Relaxed crystal structures

Ta3B (P-3m1), relaxed in r2SCAN:
{"group": "P-3m1", "cell": {"a": 3.118, "c": 14.792}, "sites": [["Ta", "2d", "1/3", "2/3", 0.0785], ["Ta", "2d", "1/3", "2/3", 0.4186], ["Ta", "2d", "1/3", "2/3", 0.7609], ["B", "2c", 0, 0, 0.3286]]}

Ta3B (Cmcm), relaxed in r2SCAN:
{"group": "Cmcm", "cell": {"a": 3.295, "b": 22.272, "c": 3.201}, "sites": [["Ta", "4c", 0, 0.0574, 0.25], ["Ta", "4c", 0, 0.3628, 0.25], ["Ta", "4c", 0, 0.2118, 0.25], ["B", "4c", 0, 0.4766, 0.25]]}

Ta3B (P42/n), relaxed in r2SCAN:
{"group": "P4_2/n", "origin": 2, "cell": {"a": 9.806, "c": 4.936}, "sites": [["Ta", "8g", 0.1626, 0.6434, 0.7124], ["Ta", "8g", 0.1123, 0.2752, 0.5169], ["Ta", "8g", 0.0676, 0.5379, 0.2307], ["B", "8g", 0.0436, 0.288, 0.0382]]}

Ta3B (Pmc21), relaxed in r2SCAN:
{"group": "Pmc2_1", "cell": {"a": 3.303, "b": 45.211, "c": 6.281}, "sites": [["Ta", "2a", 0, 0.0099, 0.175], ["Ta", "2a", 0, 0.0582, 0.8217], ["Ta", "2a", 0, 0.078, 0.3216], ["Ta", "2a", 0, 0.1263, 0.6748], ["Ta", "2a", 0, 0.146, 0.1744], ["Ta", "2a", 0, 0.1946, 0.8211], ["Ta", "2a", 0, 0.2133, 0.3224], ["Ta", "2a", 0, 0.264, 0.6663], ["Ta", "2a", 0, 0.2777, 0.188], ["Ta", "2b", 0.5, 0.034, 0.4982], ["Ta", "2b", 0.5, 0.1021, -0.002], ["Ta", "2b", 0.5, 0.1701, 0.4988], ["Ta", "2b", 0.5, 0.2383, -0.0044], ["Ta", "2b", 0.5, 0.3104, 0.4401], ["Ta", "2b", 0.5, 0.3109, 0.9142], ["Ta", "2a", 0, 0.3493, 0.6783], ["Ta", "2a", 0, 0.3483, 0.1776], ["Ta", "2b", 0.5, 0.3865, 0.4278], ["Ta", "2b", 0.5, 0.3864, 0.9308], ["Ta", "2a", 0, 0.4245, 0.6787], ["Ta", "2a", 0, 0.4243, 0.1788], ["Ta", "2b", 0.5, 0.4623, 0.4291], ["Ta", "2b", 0.5, 0.4622, 0.9282], ["Ta", "2a", 0, 0.5001, 0.1786], ["B", "2b", 0.5, 0.0192, 0.8903], ["B", "2b", 0.5, 0.0489, 0.1062], ["B", "2b", 0.5, 0.0873, 0.6058], ["B", "2b", 0.5, 0.1169, 0.3901], ["B", "2b", 0.5, 0.1555, 0.8905], ["B", "2b", 0.5, 0.185, 0.1056], ["B", "2b", 0.5, 0.2246, 0.6083], ["B", "2b", 0.5, 0.2525, 0.3935]]}

Ta3B (P2/m), relaxed in r2SCAN:
{"group": "P2/m", "cell": {"a": 15.961, "b": 3.294, "c": 22.305, "beta": 88.39}, "sites": [["Ta", "1a", 0, 0, 0], ["Ta", "1h", 0.5, 0.5, 0.5], ["Ta", "2m", 0.2069, 0, 0.9847], ["Ta", "2m", 0.4174, 0, 0.9695], ["Ta", "2m", 0.5966, 0, 0.1753], ["Ta", "2m", 0.8077, 0, 0.1598], ["Ta", "2m", 0.0143, 0, 0.1448], ["Ta", "2m", 0.2205, 0, 0.1293], ["Ta", "2m", 0.4313, 0, 0.1143], ["Ta", "2m", 0.6102, 0, 0.3208], ["Ta", "2m", 0.8236, 0, 0.3049], ["Ta", "2m", 0.0299, 0, 0.2901], ["Ta", "2m", 0.2349, 0, 0.2754], ["Ta", "2m", 0.445, 0, 0.2592], ["Ta", "2m", 0.6367, 0, 0.4636], ["Ta", "2m", 0.8407, 0, 0.454], ["Ta", "2m", 0.0453, 0, 0.4401], ["Ta", "2m", 0.2507, 0, 0.4265], ["Ta", "2m", 0.4525, 0, 0.4041], ["Ta", "2n", 0.6992, 0.5, 0.0951], ["Ta", "2n", 0.904, 0.5, 0.08], ["Ta", "2n", 0.11, 0.5, 0.0648], ["Ta", "2n", 0.3146, 0.5, 0.0497], ["Ta", "2n", 0.7138, 0.5, 0.24], ["Ta", "2n", 0.9195, 0.5, 0.2246], ["Ta", "2n", 0.1242, 0.5, 0.2099], ["Ta", "2n", 0.3282, 0.5, 0.1948], ["Ta", "2n", 0.73, 0.5, 0.3833], ["Ta", "2n", 0.9349, 0.5, 0.3689], ["Ta", "2n", 0.1398, 0.5, 0.3549], ["Ta", "2n", 0.3426, 0.5, 0.3398], ["B", "2n", 0.4306, 0.5, 0.6042], ["B", "2n", 0.4427, 0.5, 0.749], ["B", "2n", 0.4568, 0.5, 0.8938], ["B", "2n", 0.4706, 0.5, 0.0387], ["B", "2n", 0.4844, 0.5, 0.1834], ["B", "2n", 0.4987, 0.5, 0.3278], ["B", "2n", 0.7427, 0.5, 0.494], ["B", "2n", 0.9464, 0.5, 0.4798], ["B", "2n", 0.1506, 0.5, 0.466], ["B", "2n", 0.3548, 0.5, 0.4536]]}

Ta3B (Pmmn), relaxed in r2SCAN:
{"group": "Pmmn", "origin": 2, "cell": {"a": 3.295, "b": 3.199, "c": 22.279}, "sites": [["Ta", "2a", 0.25, 0.25, 0.0365], ["Ta", "2a", 0.25, 0.25, 0.8835], ["Ta", "2b", 0.25, 0.75, 0.7685], ["Ta", "2b", 0.25, 0.75, 0.3114], ["Ta", "2b", 0.25, 0.75, 0.6143], ["Ta", "2b", 0.25, 0.75, 0.4617], ["B", "2a", 0.25, 0.25, 0.1508], ["B", "2b", 0.25, 0.75, 0.1973]]}

Ta3B (Pmmm), relaxed in r2SCAN:
{"group": "Pmmm", "cell": {"a": 3.292, "b": 3.201, "c": 22.278}, "sites": [["Ta", "1a", 0, 0, 0], ["Ta", "2t", 0.5, 0.5, 0.0778], ["Ta", "2s", 0.5, 0, 0.1934], ["Ta", "2r", 0, 0.5, 0.2733], ["Ta", "2s", 0.5, 0, 0.3477], ["Ta", "2r", 0, 0.5, 0.4241], ["Ta", "1d", 0.5, 0, 0.5], ["B", "2q", 0, 0, 0.1128], ["B", "2r", 0, 0.5, 0.1594]]}

Ta3B (Pmmn), relaxed in r2SCAN:
{"group": "Pmmn", "origin": 2, "cell": {"a": 3.296, "b": 3.2, "c": 111.375}, "sites": [["Ta", "2a", 0.25, 0.25, 0.0073], ["Ta", "2a", 0.25, 0.25, 0.9767], ["Ta", "2b", 0.25, 0.75, 0.9536], ["Ta", "2b", 0.25, 0.75, 0.0624], ["Ta", "2b", 0.25, 0.75, 0.923], ["Ta", "2b", 0.25, 0.75, 0.093], ["Ta", "2a", 0.25, 0.25, 0.116], ["Ta", "2a", 0.25, 0.25, 0.868], ["Ta", "2a", 0.25, 0.25, 0.1467], ["Ta", "2a", 0.25, 0.25, 0.8373], ["Ta", "2b", 0.25, 0.75, 0.8143], ["Ta", "2b", 0.25, 0.75, 0.2017], ["Ta", "2b", 0.25, 0.75, 0.7837], ["Ta", "2b", 0.25, 0.75, 0.2323], ["Ta", "2a", 0.25, 0.25, 0.2554], ["Ta", "2a", 0.25, 0.25, 0.7286], ["Ta", "2a", 0.25, 0.25, 0.286], ["Ta", "2a", 0.25, 0.25, 0.698], ["Ta", "2b", 0.25, 0.75, 0.675], ["Ta", "2b", 0.25, 0.75, 0.341], ["Ta", "2b", 0.25, 0.75, 0.6442], ["Ta", "2b", 0.25, 0.75, 0.3711], ["Ta", "2b", 0.25, 0.75, 0.6137], ["Ta", "2b", 0.25, 0.75, 0.4014], ["Ta", "2b", 0.25, 0.75, 0.5834], ["Ta", "2b", 0.25, 0.75, 0.4318], ["Ta", "2b", 0.25, 0.75, 0.5531], ["Ta", "2b", 0.25, 0.75, 0.4621], ["Ta", "2b", 0.25, 0.75, 0.5228], ["Ta", "2b", 0.25, 0.75, 0.4924], ["B", "2a", 0.25, 0.25, 0.0302], ["B", "2b", 0.25, 0.75, 0.0395], ["B", "2b", 0.25, 0.75, 0.9001], ["B", "2a", 0.25, 0.25, 0.8908], ["B", "2a", 0.25, 0.25, 0.1695], ["B", "2b", 0.25, 0.75, 0.1788], ["B", "2b", 0.25, 0.75, 0.7608], ["B", "2a", 0.25, 0.25, 0.7515], ["B", "2a", 0.25, 0.25, 0.3088], ["B", "2b", 0.25, 0.75, 0.3182]]}

Ta3B (P4/mbm), relaxed in r2SCAN:
{"group": "P4/mbm", "cell": {"a": 6.251, "c": 24.165}, "sites": [["Ta", "4g", 0.1772, 0.6772, 0], ["Ta", "8k", 0.1778, 0.6778, 0.1346], ["Ta", "8k", 0.1921, 0.6921, 0.2687], ["Ta", "8k", 0.2457, 0.7457, 0.427], ["Ta", "4e", 0, 0, 0.0674], ["Ta", "4e", 0, 0, 0.2028], ["Ta", "4e", 0, 0, 0.3459], ["Ta", "4f", 0, 0.5, 0.3568], ["Ta", "2b", 0, 0, 0.5], ["Ta", "2c", 0, 0.5, 0.5], ["B", "8k", 0.3913, 0.8913, 0.0675], ["B", "8k", 0.3947, 0.8947, 0.2033]]}
